Relaxed structures from a DFT study of Ti on W's site in WSe2 (P63/mmc); 2H polytype, at the measured lattice

They can include metastable forms, forms that only their symmetry keeps from distorting, and reference structures, such as a clean host or a free molecule. Many lattices were held, and may come from another functional. Learned potentials proposed many of the starting structures, and made any amorphous part.

A supercell with the defect (80 Se, 1 Ti and 39 W atoms, charge -2), relaxed in r2SCAN:
120
Lattice="6.564 -11.3692 0 3.282 0 12.96 -11.487 -8.5269 0" pbc="T T T"
Se -3.283 -18.947 1.568
Se -4.923 -16.106 1.566
Se -1.644 -16.107 1.569
Se -6.564 -13.264 1.567
Se -3.284 -13.266 1.568
Se -0.003 -13.266 1.571
Se 3.279 -13.265 1.571
Se -8.206 -10.42 1.57
Se -4.925 -10.422 1.57
Se -1.643 -10.423 1.571
Se 1.639 -10.423 1.57
Se 4.922 -10.421 1.567
Se -6.566 -7.578 1.57
Se -3.285 -7.58 1.571
Se -0.002 -7.58 1.57
Se 3.282 -7.579 1.567
Se -4.926 -4.737 1.572
Se -1.644 -4.737 1.571
Se 1.64 -4.737 1.57
Se -0.001 -1.894 1.57
W -4.924 -18 3.238
W -1.643 -18 3.242
W -6.564 -15.159 3.238
W -3.284 -15.159 3.24
W -0.003 -15.159 3.242
W -8.205 -12.316 3.239
W -4.923 -12.317 3.24
W -1.643 -12.317 3.24
W 1.638 -12.317 3.241
W 4.921 -12.315 3.239
W -9.847 -9.472 3.24
W -6.565 -9.473 3.241
W -3.283 -9.474 3.24
W -0.002 -9.475 3.24
W 3.28 -9.475 3.239
W -4.925 -6.632 3.241
W -1.643 -6.632 3.241
W 1.64 -6.632 3.239
W -3.285 -3.79 3.242
W -0.001 -3.789 3.24
Se -3.284 -18.947 4.911
Se -4.923 -16.107 4.911
Se -1.644 -16.106 4.914
Se -6.564 -13.265 4.909
Se -3.283 -13.265 4.912
Se -0.003 -13.265 4.913
Se 3.281 -13.263 4.911
Se -8.206 -10.422 4.91
Se -4.924 -10.422 4.91
Se -1.643 -10.422 4.911
Se 1.64 -10.421 4.91
Se 4.923 -10.421 4.91
Se -6.566 -7.578 4.913
Se -3.284 -7.579 4.911
Se -0.001 -7.579 4.91
Se 3.282 -7.579 4.908
Se -4.926 -4.737 4.913
Se -1.642 -4.737 4.91
Se 1.641 -4.737 4.909
Se -0.001 -1.893 4.909
Se 3.294 -15.155 8.047
Se -4.925 -12.316 8.047
Se 1.654 -12.311 8.048
Se -6.562 -9.48 8.047
Se 4.921 -6.629 8.048
Se 0.006 -3.791 8.049
Se 1.645 -0.953 8.047
Se -1.637 -18.006 8.06
Se -3.282 -15.156 8.06
Se 0.012 -15.154 8.06
Se -1.636 -12.32 8.057
Se 4.933 -12.315 8.053
Se -3.281 -9.477 8.054
Se 0.005 -9.475 8.053
Se 3.29 -9.47 8.052
Se 6.573 -9.471 8.055
Se -4.922 -6.631 8.056
Se -1.638 -6.632 8.053
Se 1.642 -6.632 8.05
Se 3.284 -3.791 8.052
Ti -1.635 -16.106 9.72
W 1.67 -16.103 9.719
W 3.293 -13.261 9.72
W -3.291 -13.247 9.72
W 0.021 -13.244 9.72
W -4.929 -10.428 9.72
W -1.637 -10.422 9.72
W 1.653 -10.418 9.72
W 4.931 -10.419 9.719
W 8.201 -10.443 9.72
W -6.552 -7.601 9.72
W -3.279 -7.58 9.72
W 0.004 -7.579 9.72
W 3.283 -7.573 9.72
W 6.546 -7.577 9.72
W -1.632 -4.733 9.72
W 1.643 -4.739 9.719
W 4.923 -4.738 9.72
W 0.01 -1.901 9.719
W 3.284 -1.899 9.72
Se -1.636 -18.006 11.38
Se -3.281 -15.156 11.38
Se 0.013 -15.154 11.38
Se 3.295 -15.154 11.391
Se -4.924 -12.316 11.392
Se -1.635 -12.319 11.384
Se 1.655 -12.31 11.391
Se 4.933 -12.315 11.387
Se -6.562 -9.48 11.392
Se -3.28 -9.476 11.386
Se 0.006 -9.474 11.386
Se 3.291 -9.47 11.388
Se 6.574 -9.472 11.384
Se -4.921 -6.63 11.383
Se -1.638 -6.631 11.386
Se 1.643 -6.632 11.389
Se 4.922 -6.63 11.393
Se 0.007 -3.791 11.39
Se 3.284 -3.791 11.388
Se 1.646 -0.954 11.393
